Relaxed structures from a DFT study of interstitial H in amorphous In-Ga oxide (In:Ga = 3:1)

They can include metastable forms and reference structures, such as a clean host or a free molecule. Learned potentials proposed many of the starting structures, and made any amorphous part.

A periodic cell (Ga18HIn54O108, charge +1), relaxed in r2SCAN:
181
Lattice="13.272 0 0 0 13.272 0 0 0 13.272" pbc="T T T"
O 8.006 12.893 0.015
O 8.683 7.295 0.092
O 9.2 9.839 0.344
O 5.18 13.068 0.309
O 3.356 2.351 0.365
O 6.004 2.498 0.447
O 11.413 2.784 0.462
O 8.505 4.704 0.452
O 3.648 5.252 0.457
O 1.109 6.984 0.502
O 3.466 10.423 0.731
In 12.184 0.509 0.802
O 5.925 7.309 0.866
Ga 12.768 10.691 0.909
In 9.549 11.776 0.984
In 12.764 4.187 1.209
Ga 7.412 6.119 1.222
O 6.24 10.569 1.191
In 6.85 0.781 1.347
O 11.279 5.76 1.318
In 12.539 7.562 1.323
In 9.558 2.796 1.408
In 4.757 3.779 1.548
O 1.527 3.966 1.632
Ga 9.185 8.573 1.701
In 4.981 8.968 1.921
In 4.26 12.03 1.917
In 2.107 1.851 1.963
O 11.44 11.426 1.955
In 2.305 5.994 2.086
O 0.148 9.455 2.115
O 6.418 4.861 2.246
O 10.92 8.396 2.343
O 0.335 0.744 2.378
O 10.675 1.069 2.366
O 8.56 6.863 2.626
O 3.232 7.921 2.632
O 8.03 1.919 2.667
Ga 10.127 5.812 2.765
O 8.546 12.225 2.765
O 2.979 0.092 3.049
O 5.852 13.205 3.016
O 3.759 2.764 3.102
O 12.256 3.719 3.129
O 9.413 4.162 3.07
O 0.49 6.671 3.134
O 8.269 9.351 3.172
In 6.945 11.024 3.283
O 3.795 5.358 3.528
O 4.843 10.645 3.474
In 11.658 10.111 3.607
In 12.187 1.777 3.727
In 7.469 3.753 3.674
O 5.959 8.021 3.712
In 1.543 8.705 3.681
O 2.032 10.763 3.921
In 9.146 0.484 3.979
In 1.106 12.7 4.02
In 4.747 1.255 4.226
Ga 7.732 7.866 4.223
In 12.919 5.12 4.441
O 10.854 6.123 4.462
In 4.424 7.025 4.628
Ga 3.484 3.917 4.696
O 12.543 11.796 4.751
O 5.973 3.024 4.891
O 0.481 1.179 4.978
O 1.596 4.323 4.966
O 13.162 9.135 5.027
O 10.823 1.04 5.105
O 10.44 9.354 5.112
In 3.66 11.311 5.125
O 7.876 6.105 5.209
O 2.615 7.736 5.474
O 7.937 1.067 5.598
O 7.167 10.995 5.576
O 3.321 2.284 5.68
Ga 9.569 5.42 5.682
O 9.709 11.997 5.744
O 4.721 13.046 5.767
O 9.091 3.671 5.873
In 11.607 7.812 5.852
O 12.282 3.595 5.961
O 8.049 8.595 6.034
Ga 9.068 10.283 6.001
Ga 11.392 12.667 6.105
O 13.088 6.347 6.205
Ga 0.337 10.582 6.164
O 1.705 11.94 6.196
In 1.064 2.622 6.268
O 3.86 5.091 6.261
In 1.883 5.872 6.47
O 5.486 7.401 6.525
In 6.806 12.888 6.456
O 4.308 10.094 6.609
In 10.611 2.415 6.719
In 7.277 2.798 6.722
In 6.246 9.399 6.832
Ga 6.997 6.396 6.872
O 10.346 6.354 7.075
O 12.35 11.409 7.31
In 3.911 1.171 7.393
O 6.521 4.663 7.418
In 3.034 8.728 7.436
O 11.555 0.695 7.503
O 5.954 1.394 7.667
In 12.268 5.004 7.713
O 1.175 9.725 7.712
O 1.086 4.189 7.772
Ga 4.735 4.727 7.826
O 11.585 8.651 7.821
O 1.805 1.377 7.913
O 9.394 10.09 8.023
O 1.967 7.013 8.181
In 1.54 12.507 8.183
O 11.057 3.525 8.418
O 7.078 12.376 8.439
O 8.396 2.421 8.55
O 7.766 6.927 8.48
In 9.613 7.885 8.464
Ga 11.316 10.436 8.511
O 4.004 3.164 8.636
O 3.587 12.66 8.562
In 0.216 8.145 8.849
O 6.098 9.887 8.861
O 4.808 5.812 9.293
O 12.396 6.373 9.252
In 1.818 3.09 9.396
O 3.734 8.548 9.404
In 5.215 11.736 9.396
In 11.765 0.465 9.507
H 4.548 3.019 9.452
In 6.974 1.173 9.6
In 8.663 11.529 9.568
O 10.8 11.817 9.676
In 9.658 3.46 9.887
In 2.993 6.649 10.047
O 0.414 12.571 9.978
O 12.322 9.587 10.063
O 0.081 1.986 10.166
In 6.737 5.995 10.16
Ga 5.259 8.978 10.288
O 8.546 0.124 10.486
O 9.761 8.348 10.586
O 1.999 4.871 10.653
O 10.645 1.68 10.809
O 5.932 2.548 10.842
O 8.373 4.826 10.841
O 1.062 7.548 10.786
O 5.741 13.114 10.862
O 2.789 2.236 11.072
In 13.082 5.848 11.129
O 6.5 7.896 11.079
O 11.092 4.536 11.204
O 7.723 10.646 11.2
O 4.829 10.549 11.303
In 13.253 11.006 11.324
Ga 11.386 8.624 11.427
In 1.375 0.678 11.46
O 1.862 10.176 11.636
In 12.189 2.789 11.765
O 3.751 7.51 11.933
Ga 9.334 0.656 12.019
In 8.179 8.816 11.993
O 3.024 12.872 11.957
In 4.574 1.268 12.072
O 5.972 5.288 12.053
In 7.171 3.559 12.288
O 11.68 7.042 12.306
Ga 3.304 11.112 12.292
O 0.228 4.377 12.515
In 9.93 5.708 12.513
In 1.935 8.35 12.529
In 6.433 11.678 12.498
In 2.298 3.859 12.576
O 12.294 9.613 12.728
O 8.726 2.205 12.793
Ga 4.879 6.456 12.893
O 10.667 12.969 12.884
O 0.366 1.617 12.97
O 0.13 12.081 13.163

A periodic cell (Ga18HIn54O108, charge +1), relaxed in HSE06:
181
Lattice="13.272 0 0 0 13.272 0 0 0 13.272" pbc="T T T"
O 7.99 12.893 0.028
O 8.673 7.307 0.074
O 9.189 9.845 0.346
O 5.177 13.077 0.299
O 3.338 2.351 0.364
O 8.507 4.72 0.435
O 6.007 2.517 0.472
O 11.408 2.818 0.452
O 3.646 5.245 0.471
O 1.09 6.987 0.541
In 12.188 0.466 0.804
O 3.503 10.473 0.766
O 5.906 7.313 0.871
Ga 12.724 10.643 0.91
In 9.529 11.775 0.992
In 12.762 4.194 1.194
Ga 7.413 6.132 1.209
O 6.253 10.571 1.199
In 6.847 0.795 1.336
In 9.575 2.776 1.395
O 11.324 5.785 1.355
In 4.758 3.785 1.545
In 12.575 7.551 1.457
O 1.52 3.975 1.621
Ga 9.194 8.575 1.697
In 4.98 8.991 1.925
In 4.278 12.066 1.933
In 2.122 1.872 1.987
O 11.417 11.401 1.958
In 2.311 6.004 2.101
O 6.422 4.861 2.234
O 0.149 9.469 2.158
O 10.925 8.431 2.348
O 0.36 0.744 2.361
O 10.706 1.064 2.353
O 8.57 6.864 2.611
O 3.226 7.946 2.643
O 8.062 1.897 2.652
Ga 10.124 5.798 2.76
O 8.544 12.226 2.776
O 9.409 4.149 3.039
O 5.842 13.252 2.998
O 2.985 0.114 3.057
O 3.766 2.795 3.106
O 12.297 3.707 3.124
O 0.514 6.676 3.172
O 8.268 9.344 3.169
In 6.958 11.017 3.281
O 4.865 10.681 3.482
In 7.474 3.726 3.625
O 3.785 5.389 3.551
In 11.662 10.128 3.635
In 12.211 1.766 3.699
O 5.951 8.033 3.708
In 1.562 8.735 3.713
In 9.159 0.474 3.985
O 2.053 10.786 3.959
In 1.121 12.708 4.027
In 4.755 1.279 4.227
Ga 7.724 7.872 4.222
In 12.916 5.112 4.442
O 10.859 6.105 4.455
In 4.42 7.054 4.631
Ga 3.472 3.943 4.703
O 12.564 11.809 4.749
O 6.03 2.992 4.873
O 0.515 1.201 4.952
O 1.595 4.332 4.977
O 13.171 9.147 5.045
O 10.849 1.038 5.08
O 10.454 9.345 5.126
In 3.683 11.328 5.136
O 7.894 6.134 5.214
O 2.617 7.735 5.487
O 7.983 1.054 5.627
O 7.161 11.018 5.585
O 3.347 2.301 5.677
Ga 9.572 5.433 5.685
O 9.729 11.983 5.693
O 4.732 13.063 5.76
O 9.116 3.679 5.883
In 11.615 7.814 5.873
O 12.311 3.588 5.961
O 8.033 8.626 6.024
Ga 9.072 10.285 5.998
Ga 11.395 12.658 6.096
O 13.081 6.334 6.202
Ga 0.341 10.582 6.196
O 1.7 11.935 6.241
In 1.085 2.627 6.26
O 3.844 5.089 6.28
In 1.878 5.878 6.475
O 5.5 7.407 6.507
In 6.813 12.901 6.465
O 4.29 10.059 6.579
In 10.651 2.419 6.675
In 7.307 2.796 6.72
In 6.235 9.41 6.817
Ga 6.995 6.394 6.865
O 10.339 6.385 7.064
O 12.317 11.39 7.297
In 3.935 1.19 7.384
O 6.515 4.657 7.37
O 11.534 0.689 7.495
In 3.017 8.729 7.451
O 5.968 1.401 7.662
In 12.28 4.982 7.704
O 1.157 9.684 7.723
O 1.088 4.173 7.773
Ga 4.746 4.72 7.825
O 11.574 8.642 7.847
O 1.833 1.393 7.901
O 9.388 10.099 8.019
O 1.968 7.004 8.184
In 1.575 12.55 8.2
O 11.014 3.543 8.373
O 7.078 12.382 8.443
O 7.767 6.917 8.475
In 9.59 7.905 8.452
Ga 11.308 10.431 8.518
O 3.615 12.677 8.545
O 8.336 2.455 8.599
O 4.013 3.165 8.645
O 6.056 9.904 8.838
In 0.205 8.122 8.856
O 12.422 6.335 9.232
O 4.829 5.803 9.29
In 1.818 3.087 9.399
O 3.734 8.521 9.405
In 5.221 11.75 9.403
In 11.762 0.453 9.492
H 4.547 3.022 9.461
In 6.956 1.183 9.617
In 8.658 11.544 9.577
O 10.784 11.824 9.66
In 9.654 3.454 9.872
In 3.001 6.624 10.036
O 0.424 12.547 9.971
O 0.075 1.972 10.144
O 12.328 9.59 10.073
In 6.74 6.016 10.172
Ga 5.253 8.992 10.275
O 8.52 0.128 10.501
O 9.747 8.397 10.566
O 2.038 4.848 10.655
O 10.642 1.663 10.789
O 8.372 4.835 10.837
O 1.04 7.5 10.779
O 5.916 2.528 10.883
O 5.725 13.115 10.863
O 2.769 2.217 11.074
In 13.037 5.82 11.12
O 6.501 7.919 11.062
O 11.077 4.495 11.188
O 7.706 10.656 11.197
O 4.818 10.552 11.303
In 0.01 10.975 11.334
In 1.362 0.672 11.444
Ga 11.376 8.612 11.42
O 1.867 10.139 11.695
In 12.174 2.763 11.758
O 3.718 7.468 11.937
O 2.995 12.852 11.95
Ga 9.324 0.659 12.021
In 8.18 8.833 11.986
In 4.546 1.25 12.069
O 5.984 5.303 12.06
O 11.615 6.993 12.224
In 7.16 3.562 12.296
Ga 3.305 11.101 12.318
O 0.231 4.354 12.489
In 9.888 5.7 12.457
In 1.896 8.286 12.504
In 6.427 11.684 12.504
In 2.3 3.861 12.573
O 12.313 9.556 12.728
O 8.716 2.207 12.795
O 0.297 1.562 12.923
Ga 4.871 6.451 12.901
O 10.637 12.977 12.91
O 0.086 12.031 13.165

A periodic cell (Ga18HIn54O108, charge +1), relaxed in r2SCAN:
181
Lattice="13.272 0 0 0 13.272 0 0 0 13.272" pbc="T T T"
O 8.663 7.41 0.113
O 5.901 2.357 0.202
O 8.523 4.815 0.278
O 9.203 9.907 0.292
O 5.181 12.883 0.283
O 3.295 2.283 0.433
O 3.681 5.171 0.387
O 11.523 2.696 0.55
O 1.12 6.975 0.508
O 3.503 10.398 0.738
In 12.206 0.502 0.822
O 5.879 7.249 0.802
Ga 12.745 10.691 0.982
In 9.552 11.817 0.981
Ga 7.406 6.159 1.144
O 6.321 10.357 1.231
In 6.883 0.719 1.334
In 12.769 4.224 1.258
O 11.294 5.779 1.283
In 12.558 7.577 1.339
In 9.671 2.748 1.488
In 4.712 3.678 1.512
O 1.526 3.983 1.662
Ga 9.128 8.636 1.654
In 4.936 8.892 1.936
In 2.004 1.86 2.009
O 6.437 4.734 1.986
O 11.368 11.362 2.009
In 4.149 12.025 1.965
In 2.315 5.992 2.088
O 0.074 9.442 2.205
O 10.836 8.275 2.338
O 0.269 0.739 2.437
O 10.648 1 2.426
O 8.009 1.957 2.607
O 8.467 6.879 2.599
O 3.171 7.92 2.632
O 8.331 12.331 2.607
Ga 10.132 5.985 2.727
O 9.412 4.285 2.919
O 5.715 13.254 2.931
O 2.888 0.085 3.065
O 3.676 2.76 3.076
O 0.464 6.649 3.132
O 12.25 3.702 3.171
O 8.285 9.385 3.173
In 6.907 10.993 3.316
In 7.487 3.814 3.533
O 3.809 5.359 3.497
O 4.818 10.645 3.461
O 5.912 7.973 3.685
In 1.504 8.68 3.746
In 11.603 10.057 3.669
In 12.135 1.768 3.8
O 2.021 10.753 3.894
In 9.11 0.392 3.983
In 1.052 12.669 4.071
In 4.64 1.236 4.203
Ga 7.692 7.887 4.204
In 12.879 5.137 4.475
O 10.831 6.138 4.455
O 5.856 3.137 4.651
Ga 3.487 3.935 4.686
In 4.409 6.984 4.705
O 12.509 11.766 4.774
O 0.429 1.149 5.032
O 1.563 4.325 4.987
O 10.74 1.041 5.149
O 13.108 9.091 5.087
In 3.62 11.287 5.138
O 7.859 6.113 5.171
O 10.405 9.306 5.165
O 7.663 0.979 5.359
O 9.695 11.96 5.44
O 2.574 7.713 5.493
O 3.292 2.285 5.632
Ga 9.533 5.36 5.602
O 7.091 11.034 5.576
O 9.011 3.617 5.658
O 4.618 13.054 5.771
O 7.971 8.651 5.949
O 12.2 3.543 6.009
In 11.508 7.781 5.981
Ga 9.026 10.294 6.009
Ga 11.311 12.622 6.105
O 3.878 5.143 6.221
Ga 0.243 10.546 6.221
O 1.642 11.87 6.22
In 1.038 2.623 6.279
O 13.042 6.331 6.261
In 7.093 2.784 6.352
In 1.86 5.844 6.506
O 5.494 7.4 6.542
In 6.658 12.879 6.467
O 4.269 10.021 6.562
In 10.497 2.381 6.763
Ga 6.997 6.375 6.849
In 6.229 9.398 6.859
O 10.349 6.155 7.064
O 6.529 4.598 7.34
O 12.19 11.321 7.305
O 11.426 0.632 7.545
In 3.873 1.302 7.455
In 2.968 8.735 7.453
O 5.947 1.503 7.592
In 12.211 4.914 7.726
O 1.093 9.677 7.738
O 0.987 4.197 7.797
Ga 4.728 4.631 7.835
O 1.725 1.367 7.899
O 8.549 2.17 7.938
O 9.342 10.43 7.908
O 11.402 8.54 7.976
H 8.579 3.092 8.229
O 1.918 7.003 8.208
In 1.545 12.535 8.172
O 7.799 6.947 8.4
O 3.823 3.187 8.455
O 10.77 3.614 8.462
Ga 11.161 10.368 8.549
O 7.037 12.541 8.478
O 3.578 12.717 8.559
O 6.052 10.078 8.832
In 0.135 8.112 8.865
In 9.88 7.099 8.957
O 4.871 5.802 9.253
O 12.166 6.335 9.317
In 7.093 1.329 9.449
In 1.92 3.13 9.373
O 3.76 8.553 9.394
In 11.711 0.409 9.542
In 8.637 11.592 9.547
In 5.228 11.969 9.514
O 10.8 11.759 9.81
In 3.05 6.623 10.002
O 0.408 12.571 9.975
In 6.842 6.031 10.089
O 12.387 9.606 10.093
O 0.107 2.021 10.156
In 9.722 3.63 10.215
Ga 5.3 9.077 10.205
O 8.571 0.218 10.428
O 7.655 3.215 10.367
O 8.999 5.754 10.52
O 9.837 8.543 10.6
O 5.602 0.46 10.664
O 1.978 4.887 10.651
O 1.042 7.506 10.748
O 10.684 1.7 10.87
O 6.493 7.951 11.023
O 2.823 2.255 11.124
In 13.111 5.814 11.148
O 7.66 10.69 11.164
O 4.871 10.679 11.287
In 1.374 0.705 11.371
O 11.191 4.493 11.427
In 0.023 11.022 11.36
Ga 11.441 8.715 11.468
O 1.894 10.14 11.64
In 12.285 2.733 11.836
O 6.07 5.225 11.921
O 3.743 7.428 11.907
In 8.205 8.846 11.91
Ga 9.331 0.67 12.012
O 2.957 12.822 11.952
In 4.409 1.137 12.238
O 11.748 7.099 12.285
Ga 3.316 11.083 12.313
In 7.262 3.542 12.425
In 10.003 5.9 12.524
In 1.933 8.29 12.48
In 2.302 3.837 12.576
O 0.27 4.369 12.567
In 6.489 11.44 12.708
Ga 4.91 6.359 12.8
O 12.371 9.604 12.796
O 8.78 2.168 12.939
O 10.671 12.997 12.903
O 0.451 1.558 12.989
O 0.127 12.062 13.234
O 7.984 12.869 13.193

A periodic cell (Ga18HIn54O108, charge +1), relaxed in HSE06:
181
Lattice="13.272 0 0 0 13.272 0 0 0 13.272" pbc="T T T"
O 8.668 7.43 0.111
O 5.883 2.364 0.162
O 8.502 4.847 0.241
O 5.176 12.878 0.249
O 9.179 9.921 0.306
O 3.271 2.272 0.428
O 3.669 5.154 0.386
O 1.103 6.982 0.537
O 11.53 2.682 0.554
In 12.225 0.47 0.819
O 5.864 7.235 0.806
O 3.525 10.45 0.762
Ga 12.732 10.658 0.976
In 9.551 11.815 1.003
Ga 7.401 6.162 1.136
O 6.312 10.345 1.24
In 6.853 0.73 1.289
In 12.757 4.212 1.253
O 11.305 5.785 1.314
In 12.577 7.56 1.441
In 9.688 2.653 1.481
In 4.698 3.658 1.476
O 1.509 3.988 1.66
Ga 9.152 8.625 1.65
In 2.013 1.874 2.033
O 6.424 4.704 1.953
In 4.932 8.896 1.951
O 11.379 11.357 2.008
In 4.17 12.053 1.974
In 2.307 5.999 2.1
O 0.102 9.45 2.22
O 10.867 8.362 2.327
O 0.284 0.748 2.426
O 10.667 0.965 2.437
O 8.013 1.894 2.574
O 8.488 6.836 2.589
O 3.157 7.941 2.622
Ga 10.102 5.877 2.726
O 8.353 12.281 2.65
O 5.69 0.048 2.888
O 9.39 4.192 2.885
O 2.887 0.098 3.072
O 3.68 2.79 3.071
O 12.262 3.69 3.175
O 0.471 6.643 3.158
O 8.269 9.336 3.162
In 6.927 10.953 3.322
In 7.467 3.735 3.459
O 3.776 5.39 3.524
O 4.841 10.679 3.47
O 5.899 7.961 3.691
In 11.617 10.071 3.679
In 12.143 1.754 3.789
In 1.524 8.71 3.763
O 2.037 10.774 3.943
In 9.12 0.357 4
In 1.064 12.68 4.085
In 4.639 1.261 4.199
Ga 7.685 7.871 4.212
O 10.817 6.102 4.436
In 12.866 5.128 4.478
O 5.901 3.108 4.639
Ga 3.452 3.957 4.688
In 4.404 6.992 4.73
O 12.523 11.783 4.776
O 0.458 1.18 5.007
O 1.546 4.331 5.007
O 10.754 1.039 5.144
O 13.117 9.107 5.088
In 3.645 11.308 5.149
O 7.88 6.148 5.197
O 10.42 9.309 5.175
O 7.697 0.979 5.37
O 2.572 7.715 5.501
O 9.707 11.955 5.456
O 3.312 2.305 5.625
Ga 9.532 5.372 5.622
O 7.082 11.059 5.581
O 9.036 3.629 5.689
O 4.633 13.073 5.755
O 7.953 8.688 5.941
O 12.206 3.544 6.025
In 11.518 7.794 5.994
Ga 9.035 10.294 6.025
Ga 11.322 12.62 6.109
O 3.858 5.154 6.23
Ga 0.25 10.549 6.241
In 1.025 2.635 6.286
In 7.126 2.794 6.345
O 13.029 6.328 6.251
O 1.633 11.878 6.26
In 1.845 5.856 6.512
O 5.505 7.414 6.539
O 4.251 9.998 6.539
In 6.665 12.901 6.465
In 10.512 2.377 6.756
In 6.217 9.421 6.848
Ga 6.991 6.38 6.856
O 10.36 6.18 7.064
O 6.516 4.602 7.309
O 12.172 11.304 7.295
O 11.454 0.639 7.541
In 3.894 1.34 7.45
In 2.958 8.737 7.465
O 5.962 1.528 7.58
In 12.204 4.915 7.724
O 1.08 9.637 7.734
O 0.977 4.203 7.802
Ga 4.729 4.64 7.831
O 1.743 1.399 7.889
O 8.562 2.152 7.933
O 9.334 10.431 7.923
O 11.4 8.536 7.993
H 8.631 3.066 8.224
O 1.92 7.001 8.215
In 1.573 12.589 8.179
O 10.749 3.628 8.449
O 7.805 6.938 8.402
O 3.819 3.205 8.457
O 7.035 12.557 8.474
O 3.6 12.75 8.533
Ga 11.155 10.37 8.554
O 6.015 10.111 8.811
In 0.129 8.103 8.875
In 9.875 7.102 8.959
O 4.88 5.807 9.25
O 12.175 6.32 9.313
In 7.101 1.337 9.443
In 1.92 3.146 9.373
O 3.767 8.543 9.394
In 11.716 0.405 9.534
In 8.63 11.605 9.548
In 5.228 12.002 9.516
O 10.787 11.778 9.789
In 3.056 6.616 9.998
O 0.422 12.559 9.967
O 0.102 2.016 10.147
In 6.837 6.076 10.099
O 12.393 9.614 10.097
In 9.727 3.633 10.208
Ga 5.3 9.108 10.193
O 7.684 3.195 10.378
O 8.54 0.21 10.452
O 8.998 5.76 10.508
O 5.576 0.505 10.629
O 9.845 8.539 10.606
O 1.983 4.887 10.656
O 1.024 7.488 10.748
O 10.683 1.684 10.858
O 6.502 7.99 11.01
O 2.804 2.26 11.126
In 13.093 5.8 11.147
O 7.657 10.696 11.165
O 4.871 10.7 11.281
In 1.366 0.709 11.355
O 11.171 4.47 11.438
In 0.06 11.002 11.362
Ga 11.457 8.699 11.464
O 1.909 10.116 11.688
In 12.271 2.715 11.831
O 6.067 5.235 11.905
O 3.716 7.394 11.913
In 8.224 8.864 11.908
O 2.943 12.819 11.918
Ga 9.325 0.669 12.015
In 4.389 1.129 12.218
O 11.729 7.071 12.254
Ga 3.323 11.092 12.33
In 7.262 3.552 12.414
In 9.986 5.911 12.501
In 1.909 8.251 12.473
In 2.287 3.835 12.574
O 0.259 4.353 12.557
In 6.496 11.42 12.726
Ga 4.898 6.344 12.805
O 12.386 9.586 12.781
O 8.76 2.161 12.944
O 10.647 13.015 12.94
O 0.41 1.524 12.951
O 0.105 12.031 13.227
O 7.975 12.851 13.221

A periodic cell (Ga18HIn54O108, charge +1), relaxed in r2SCAN:
181
Lattice="13.272 0 0 0 13.272 0 0 0 13.272" pbc="T T T"
O 7.979 12.743 0.03
O 8.697 7.31 0.138
O 5.837 2.381 0.173
O 5.176 12.884 0.23
O 9.184 9.829 0.332
O 3.255 2.264 0.433
O 8.537 4.711 0.368
O 3.643 5.171 0.413
O 11.398 2.747 0.477
O 1.102 6.934 0.498
O 3.532 10.415 0.735
In 12.185 0.49 0.822
O 5.9 7.216 0.857
Ga 12.768 10.667 0.887
In 9.572 11.744 1.007
In 6.869 0.777 1.229
In 12.742 4.158 1.218
Ga 7.416 6.1 1.197
O 6.336 10.341 1.246
O 11.272 5.762 1.308
In 12.561 7.547 1.367
In 9.609 2.72 1.498
In 4.706 3.686 1.497
O 1.503 3.959 1.636
Ga 9.154 8.569 1.7
In 4.963 8.891 1.956
O 11.461 11.412 1.953
In 4.193 12.043 1.957
In 2.054 1.854 2.075
O 6.444 4.693 2.062
In 2.3 5.968 2.093
O 0.15 9.433 2.095
O 10.898 8.373 2.343
O 0.285 0.758 2.415
O 10.666 1.024 2.427
O 7.973 1.901 2.637
O 8.513 6.827 2.631
O 3.194 7.903 2.601
Ga 10.116 5.837 2.763
O 8.543 12.168 2.78
O 5.793 13.252 2.89
O 9.388 4.182 3.003
O 2.93 0.076 3.084
O 3.757 2.742 3.094
O 12.223 3.716 3.138
O 0.468 6.653 3.138
O 8.274 9.318 3.213
In 6.937 10.99 3.298
O 3.799 5.34 3.502
O 4.844 10.656 3.464
In 7.464 3.735 3.633
In 11.648 10.113 3.607
O 5.926 7.976 3.729
In 1.545 8.701 3.696
In 12.135 1.791 3.807
O 2.034 10.763 3.884
In 9.113 0.439 3.994
In 1.065 12.689 4.045
In 4.787 1.26 4.242
Ga 7.702 7.856 4.254
In 12.899 5.104 4.469
O 10.829 6.135 4.454
Ga 3.512 3.91 4.71
In 4.399 6.975 4.683
O 5.902 3.125 4.831
O 12.498 11.812 4.754
O 0.454 1.18 4.998
O 1.587 4.313 4.976
O 13.142 9.147 5.008
O 10.434 9.388 5.122
In 3.637 11.333 5.124
O 10.736 1.082 5.16
O 7.822 6.137 5.224
O 7.703 1.05 5.386
O 2.579 7.722 5.464
O 3.312 2.259 5.636
O 7.153 11.008 5.577
O 9.037 3.692 5.725
Ga 9.526 5.438 5.665
O 9.678 12.05 5.745
In 11.594 7.819 5.837
O 4.715 13.046 5.756
O 12.214 3.591 5.977
Ga 9.049 10.331 5.976
O 8.063 8.63 6.073
Ga 11.377 12.703 6.122
O 3.894 5.139 6.224
O 13.071 6.361 6.215
Ga 0.301 10.569 6.182
O 1.671 11.914 6.18
In 1.018 2.628 6.296
In 1.879 5.846 6.492
O 5.454 7.448 6.537
O 4.286 10.059 6.548
In 6.758 12.896 6.468
In 7.254 2.813 6.588
In 10.476 2.409 6.826
In 6.232 9.429 6.85
Ga 6.895 6.359 6.876
O 10.295 6.378 7.052
O 12.321 11.414 7.309
O 6.493 4.628 7.437
In 3.031 8.729 7.435
O 11.614 0.724 7.504
In 3.899 1.291 7.454
O 5.983 1.469 7.617
In 12.239 5.011 7.717
O 1.15 9.691 7.691
O 1.024 4.215 7.781
O 11.54 8.669 7.804
O 1.729 1.376 7.905
Ga 4.678 4.596 7.853
O 9.362 10.16 8.004
O 8.68 2.22 8.133
O 1.98 7.018 8.184
In 1.528 12.553 8.15
In 9.494 7.992 8.284
O 7.67 6.999 8.435
O 3.82 3.149 8.49
O 10.998 3.603 8.47
Ga 11.299 10.453 8.52
O 7.099 12.485 8.464
O 3.578 12.689 8.5
In 0.195 8.132 8.821
O 6.082 10.079 8.838
O 4.782 5.793 9.258
O 12.387 6.375 9.27
In 7.157 1.324 9.442
In 1.893 3.126 9.378
O 3.779 8.574 9.404
In 11.75 0.472 9.506
In 5.236 11.996 9.482
In 8.632 11.543 9.59
O 10.758 11.835 9.675
In 9.561 3.474 9.889
In 3.016 6.666 10.039
O 12.343 9.61 10.03
O 0.398 12.555 9.961
In 6.677 6.023 10.118
O 0.049 1.999 10.15
Ga 5.311 9.106 10.22
H 9.231 6.412 10.303
O 7.551 3.215 10.424
O 9.777 8.369 10.5
O 8.427 0.099 10.569
O 5.555 0.502 10.593
O 1.969 4.896 10.678
O 8.728 5.691 10.71
O 10.571 1.647 10.826
O 1.076 7.575 10.768
O 2.74 2.251 11.139
In 13.152 5.842 11.106
O 6.456 7.944 11.057
O 7.694 10.589 11.193
O 10.988 4.454 11.25
O 4.881 10.71 11.278
In 0.035 10.986 11.319
In 1.296 0.693 11.416
Ga 11.405 8.624 11.365
O 1.901 10.139 11.674
In 12.14 2.772 11.752
In 8.22 8.745 11.946
O 2.925 12.832 11.922
Ga 9.319 0.631 12.04
O 6.023 5.213 11.986
O 3.747 7.445 11.951
In 4.369 1.142 12.189
O 11.728 7.053 12.261
Ga 3.32 11.109 12.315
In 7.256 3.535 12.438
O 0.169 4.369 12.519
In 1.946 8.301 12.54
In 2.228 3.82 12.6
In 10.049 5.756 12.607
O 12.274 9.63 12.687
In 6.494 11.393 12.706
Ga 4.888 6.364 12.859
O 10.653 12.964 12.918
O 0.314 1.607 12.951
O 8.606 2.008 13.052
O 0.141 12.067 13.166
